Relaxed surfaces of PbO (R-3)

Miller indices refer to the conventional cell with roughly a = 10.6 Å, c = 9.1 Å. A slab's termination, or an adsorbate's site, needn't be the most stable one. Unless it was free, the lattice is the bulk crystal's, which may come from another functional.

A (0001) slab (24 O and 24 Pb atoms), relaxed in r2SCAN with the first 18 atoms held:
48
Lattice="10.7445 0 0 5.3723 9.305 0 0 0 25.9311" pbc="T T F"
O 3.498 0.701 10.674
O 8.388 2.679 10.674
O 4.231 5.925 10.674
O 7.728 0.423 12.265
O 1.875 2.401 12.265
O 6.514 6.481 12.265
Pb 3.811 1.416 12.737
Pb 7.612 2.592 12.737
Pb 4.693 5.296 12.737
Pb 11.424 4.009 13.194
Pb 8.505 6.713 13.194
Pb 12.306 7.889 13.194
O 9.603 2.824 13.666
O 14.242 6.904 13.666
O 8.388 8.882 13.666
O 11.886 3.38 15.257
O 7.728 6.626 15.257
O 12.619 8.604 15.257
Pb 6.71 1.247 7.073
Pb 3.097 2.871 7.073
Pb 6.31 5.188 7.073
O 4.544 1.312 7.596
O 7.336 3.28 7.596
O 4.236 4.714 7.596
O 6.693 0.371 9.122
O 2.347 3.324 9.122
Pb 8.755 4.15 9.089
Pb 13.517 5.507 9.089
O 7.077 5.611 9.122
Pb 9.961 8.952 9.089
Pb 8.574 0.482 10.248
Pb 1.502 1.639 10.248
Pb 6.04 7.185 10.248
Pb 10.077 2.12 15.683
Pb 14.614 7.666 15.683
Pb 7.543 8.823 15.683
Pb 6.156 0.353 16.842
O 9.04 3.694 16.809
Pb 2.6 3.798 16.842
Pb 7.361 5.155 16.842
O 13.77 5.981 16.809
O 9.424 8.934 16.809
O 11.881 4.591 18.335
O 8.78 6.025 18.335
O 11.572 7.993 18.335
Pb 9.807 4.118 18.858
Pb 13.02 6.434 18.858
Pb 9.407 8.058 18.858

A (02-21) slab (18 O and 18 Pb atoms), relaxed in r2SCAN with the first 12 atoms held:
36
Lattice="8.6195 0 0 -1.9227 8.4023 0 0 0 25.4584" pbc="T T F"
Pb 2.372 4.111 11.341
O 2.035 8.261 11.362
Pb -1.092 5.744 12.027
O 0.402 4.152 12.341
Pb 3.92 7.751 12.388
O 3.408 5.614 12.61
O 3.289 2.789 12.848
Pb 2.777 0.651 13.071
O 6.294 4.25 13.118
Pb 7.788 2.659 13.432
O 4.662 0.141 14.096
Pb 4.325 4.291 14.118
Pb 6.765 0.631 7.085
Pb 3.476 2.554 7.635
O 5.043 4.203 8.048
Pb 7.276 4.347 7.964
O 4.808 0.886 8.132
O 7.73 2.216 8.3
O 5.83 7.761 8.573
O 2.161 1.306 9.138
Pb 1.501 7.91 9.242
Pb 4.858 5.913 9.485
Pb 0.057 1.021 9.867
O 6.862 5.145 10.011
O -0.166 3.257 15.447
Pb 6.64 7.382 15.591
Pb 1.839 2.489 15.973
Pb 5.196 0.492 16.217
O 4.536 7.097 16.32
O 0.867 0.641 16.886
O -1.033 6.186 17.158
O 1.888 7.517 17.326
O 1.654 4.199 17.411
Pb -0.579 4.055 17.494
Pb 3.221 5.848 17.823
Pb -0.069 7.771 18.374

A (10-10) slab (24 O and 24 Pb atoms), relaxed in r2SCAN with the first 20 atoms held:
48
Lattice="8.9767 0 0 0 10.7445 0 0 0 26.5578" pbc="T T F"
O 6.78 1.875 11.027
Pb 7.252 7.612 11.219
O 5.189 8.388 11.305
O 8.181 9.603 11.45
O 0.795 1.142 12.006
O 3.788 2.356 12.151
Pb 1.725 3.132 12.237
O 2.197 8.87 12.429
Pb 7.71 0.679 12.635
Pb 4.259 9.184 13.144
Pb 1.725 6.933 13.413
Pb 7.252 4.693 13.923
O 3.788 7.247 14.129
Pb 4.259 2.24 14.321
O 2.197 3.016 14.407
O 5.189 4.231 14.552
O 6.78 6.514 15.108
O 0.795 7.728 15.253
Pb 7.71 8.505 15.339
O 8.181 3.498 15.531
Pb 3.745 4.256 7.717
Pb 8.38 6.419 8.064
O 1.772 4.17 8.791
O 4 6.108 8.908
O 6.807 7.6 9.045
Pb 0.099 2.784 9.063
Pb 4.722 8.224 9.075
O 4.797 3.062 9.23
O 7.828 4.494 9.278
O 0.72 7.245 9.562
Pb 2.225 5.872 10.277
Pb 4.73 1.205 10.44
Pb 6.084 4.167 10.658
Pb 1.243 9.925 10.736
Pb 4.741 6.192 15.822
Pb 8.877 1.205 15.899
Pb 1.255 4.168 16.118
Pb 3.76 10.244 16.281
O 5.264 8.872 16.996
O 7.133 0.878 17.28
O 1.188 2.31 17.327
Pb 5.886 2.588 17.495
Pb 1.262 7.893 17.483
O 8.155 8.517 17.513
O 1.984 10.008 17.65
O 4.213 1.202 17.767
Pb 6.581 9.698 18.493
Pb 2.24 1.116 18.84
